Relaxed surfaces of PtSnSe (P213)

Miller indices refer to the conventional cell with roughly a = 6.3 Å. A slab's termination, or an adsorbate's site, needn't be the most stable one. Unless it was free, the lattice is the bulk crystal's, which may come from another functional.

A (100) slab (8 Pt, 8 Se and 8 Sn atoms), relaxed in r2SCAN+rVV10:
24
Lattice="6.2925 0 0 0 6.2925 0 0 0 25.2587" pbc="T T F"
Se 1 4.209 7.159
Sn 2.372 1.239 7.67
Pt 3.335 3.55 7.757
Pt 0.129 0.076 8.031
Sn 5.603 2.54 8.478
Se 4.081 5.689 8.584
Sn 0.805 5.227 10.337
Se 2.29 2.064 10.394
Pt 6.273 2.873 11.064
Pt 3.175 6.08 11.073
Se 5.519 0.531 11.782
Sn 3.905 3.677 11.765
Sn 2.388 0.53 13.494
Se 0.774 3.678 13.477
Pt 3.118 2.933 14.185
Pt 0.02 6.019 14.195
Sn 5.487 2.081 14.922
Se 4.002 5.21 14.864
Se 2.211 2.543 16.675
Sn 0.689 5.687 16.781
Pt 6.164 3.222 17.228
Pt 2.958 0.404 17.502
Sn 3.921 4.385 17.589
Se 5.293 1.063 18.1

A (210) slab (16 Pt, 16 Se and 16 Sn atoms), relaxed in r2SCAN+rVV10:
48
Lattice="6.2925 0 0 0 14.0705 0 0 0 25.5169" pbc="T T F"
Sn 5.077 0.011 7.883
Se 5.811 10.601 8.025
Se 1.853 13.162 8.032
Sn 3.653 3.489 8.21
Se 4.142 7.277 8.247
Pt 3.669 11.597 8.444
Pt 0.083 8.276 8.639
Se 0.182 3.165 8.653
Sn 2.516 9.258 8.945
Pt 2.964 0.985 9.118
Sn 0.902 5.8 9.103
Pt 0.012 12.566 9.74
Pt 3.313 5.537 9.969
Sn 3.998 12.266 10.982
Se 3.987 1.83 11.091
Se 5.554 5.315 11.11
Sn 5.536 8.819 11.101
Pt 0.01 2.865 11.282
Sn 0.817 0.346 11.458
Pt 3.155 9.8 11.458
Se 0.836 10.868 11.619
Sn 2.407 3.849 11.713
Se 2.433 7.361 11.849
Pt 3.178 0.01 12.681
Pt 0.031 7.025 12.836
Se 5.58 13.745 13.668
Sn 5.553 3.186 13.804
Se 3.982 10.238 13.898
Sn 3.963 6.689 14.059
Pt 0.009 11.306 14.059
Pt 3.157 4.17 14.235
Se 2.407 1.721 14.407
Se 0.841 5.206 14.426
Sn 2.39 12.287 14.416
Sn 0.851 8.84 14.535
Pt 0.167 1.498 15.548
Pt 3.159 8.54 15.777
Sn 4.049 1.236 16.414
Pt 6.11 6.05 16.399
Sn 5.663 11.848 16.571
Se 3.329 3.87 16.863
Pt 3.229 12.829 16.878
Pt 0.523 9.509 17.073
Sn 0.507 3.546 17.307
Se 0.995 13.829 17.27
Se 4.999 7.944 17.485
Se 2.664 10.505 17.492
Sn 1.93 7.024 17.634

A (110) slab (12 Pt, 12 Se and 12 Sn atoms), relaxed in r2SCAN+rVV10:
36
Lattice="6.2925 0 0 0 8.899 0 0 0 27.5784" pbc="T T F"
Se 2.314 8.03 7.127
Se 3.934 3.515 8.089
Pt 6.181 4.459 8.326
Sn 2.226 5.61 8.401
Pt 0.181 8.63 8.376
Sn 0.81 2.129 9.148
Sn 3.945 8.835 9.192
Pt 3.173 2.254 10.322
Sn 5.467 5.62 10.509
Pt 3.124 6.704 10.589
Se 0.786 7.735 10.572
Se 5.561 2.213 11.438
Se 2.377 4.406 11.587
Sn 2.395 1.124 12.607
Pt 6.273 0.019 12.672
Pt 0.035 4.389 12.652
Se 3.918 7.847 12.735
Sn 3.928 4.451 13.754
Sn 0.781 6.672 13.825
Se 0.772 3.276 14.843
Pt 3.127 2.205 14.906
Pt 3.182 6.735 14.926
Sn 5.542 1.101 14.971
Se 5.523 6.717 15.991
Se 2.415 0.012 16.141
Se 3.932 3.388 17.007
Pt 6.27 4.42 16.989
Sn 2.321 5.504 17.069
Pt 0.027 8.87 17.256
Sn 3.957 0.096 18.43
Sn 0.798 2.289 18.387
Pt 3.327 2.493 19.203
Sn 5.372 5.514 19.177
Pt 3.035 6.665 19.252
Se 0.788 7.609 19.489
Se 5.461 3.094 20.451

A (201) slab (16 Pt, 16 Se and 16 Sn atoms), relaxed in r2SCAN+rVV10:
48
Lattice="6.2925 0 0 0 14.0705 0 0 0 24.8775" pbc="T T F"
Sn 3.232 2.18 7.044
Se 2.089 6.545 7.68
Se 4.007 10.145 7.709
Pt 6.22 11.178 7.749
Sn 2.319 12.133 7.793
Pt 3.557 4.618 7.952
Se 5.881 4.291 8.306
Se 0.851 1.175 8.506
Pt 6.188 6.706 8.842
Pt 3.2 0.224 8.927
Sn 0.744 9.155 9.306
Sn 5.549 13.197 9.261
Sn 3.808 7.237 9.754
Sn 2.422 3.892 10.154
Pt 3.134 9.776 10.236
Pt 0.063 2.809 10.339
Se 3.999 1.833 10.691
Se 2.391 12.252 10.705
Se 5.499 10.145 11.256
Se 0.799 6.66 11.411
Pt 0.061 12.639 11.7
Pt 3.129 5.693 11.824
Sn 0.838 1.059 12.127
Sn 5.537 4.634 12.106
Sn 2.391 9.436 12.771
Sn 3.984 13.012 12.751
Pt 6.276 8.378 13.053
Pt 3.207 1.431 13.178
Se 3.945 7.41 13.466
Se 2.353 3.926 13.621
Se 5.538 1.818 14.172
Se 0.853 12.237 14.186
Pt 3.209 11.262 14.539
Pt 6.28 4.294 14.641
Sn 5.568 10.178 14.724
Sn 0.662 6.834 15.124
Sn 2.402 0.874 15.616
Sn 3.891 4.915 15.572
Pt 3.042 7.365 16.036
Pt 0.053 13.847 15.95
Se 3.997 12.895 16.372
Se 2.735 9.779 16.571
Pt 0.411 9.452 16.925
Sn 5.465 1.938 17.084
Pt 3.074 2.892 17.128
Se 0.861 3.925 17.168
Se 5.235 7.526 17.197
Sn 0.085 11.89 17.833

A (111) slab (36 Pt, 36 Se and 36 Sn atoms), relaxed in r2SCAN+rVV10 with the first 36 atoms held:
108
Lattice="15.4135 0 0 -7.7067 13.3485 0 0 0 24.2893" pbc="T T F"
Sn 5.138 0 10.773
Sn -2.569 4.449 10.773
Sn 5.138 8.899 10.773
Pt 0 0 11.218
Pt 7.707 4.449 11.218
Pt 0 8.899 11.218
Pt 11.524 2.225 11.269
Pt 3.871 2.256 11.269
Pt 0.018 4.419 11.269
Pt -3.836 6.705 11.269
Pt 3.818 6.674 11.269
Pt 7.725 8.868 11.269
Pt -3.889 11.124 11.269
Pt 3.871 11.155 11.269
Pt 0.018 13.318 11.269
Se 10.276 0 11.741
Se 2.569 4.449 11.741
Se -5.138 8.899 11.741
Sn 1.94 1.089 12.628
Sn 13.5 1.136 12.628
Sn 7.68 2.225 12.628
Sn 9.647 5.538 12.628
Sn 5.794 5.585 12.628
Sn -0.027 6.674 12.628
Sn -1.913 10.035 12.628
Sn 1.94 9.988 12.628
Sn 7.68 11.124 12.628
Se 5.167 2.225 13.516
Se -0.657 3.312 13.516
Se 10.903 3.362 13.516
Se -2.54 6.674 13.516
Se 3.197 7.812 13.516
Se 7.05 7.762 13.516
Se 5.167 11.124 13.516
Se -0.657 12.211 13.516
Se -4.51 12.261 13.516
Sn 0.851 2.659 6.515
Sn 4.979 3.857 6.515
Sn 1.877 6.832 6.515
Se 5.029 0.118 6.566
Se -2.412 4.484 6.566
Se 5.09 8.746 6.566
Pt 2.569 4.449 7.456
Pt 10.276 0 7.715
Pt -5.138 8.899 7.743
Pt 5.787 1.836 8.091
Pt -1.303 2.969 8.091
Pt 3.223 8.543 8.091
Pt 11.324 4.113 8.327
Pt -1.95 6.169 8.251
Pt 6.317 7.503 8.251
Pt 5.607 10.384 8.327
Pt -1.517 12.2 8.327
Pt -4.367 13.025 8.251
Sn 8.193 0.975 8.893
Sn 12.161 1.316 8.893
Sn 2.756 2.119 8.908
Sn 0.457 5.453 8.908
Sn 4.494 5.777 8.908
Sn 10.49 6.583 8.883
Sn 8.163 9.871 8.883
Sn -3.239 10.243 8.883
Sn 2.765 11.058 8.893
Se 9.568 3.24 9.823
Se 0.117 11.115 9.823
Se 5.729 12.341 9.823
Se 0.127 2.18 9.902
Se 5.756 3.47 9.902
Se 7.878 6.64 9.873
Se 1.824 7.699 9.902
Se -1.983 7.952 9.873
Se -5.895 12.105 9.873
Sn 10.276 0 14.546
Sn 2.569 4.449 14.549
Sn -5.138 8.899 14.541
Pt 5.136 -0.001 14.681
Pt -2.569 4.452 14.681
Pt 5.14 8.898 14.681
Pt 1.173 2.222 14.963
Pt 9.042 2.322 14.967
Pt 5.196 4.354 14.963
Pt 8.877 6.67 14.968
Pt 1.338 6.772 14.963
Pt -2.509 8.802 14.968
Pt 1.175 11.119 14.967
Pt -6.369 11.224 14.968
Pt 5.197 13.256 14.967
Se 0 0.002 15.549
Se 7.705 4.449 15.549
Se 0.002 8.898 15.549
Sn 3.274 1.095 16.125
Sn 7.023 1.052 16.123
Sn 12.812 2.291 16.123
Sn -0.688 5.516 16.125
Sn 10.984 5.55 16.126
Sn 5.121 6.737 16.125
Sn 3.284 10.006 16.123
Sn 7.021 9.96 16.126
Sn -2.591 11.187 16.126
Se 5.109 2.819 17.174
Se 10.416 3.021 17.188
Se -0.113 3.065 17.174
Se -2.594 7.267 17.185
Se 2.711 7.464 17.174
Se 7.59 7.512 17.185
Se 5.115 11.717 17.188
Se -4.996 11.918 17.185
Se -0.117 11.959 17.188
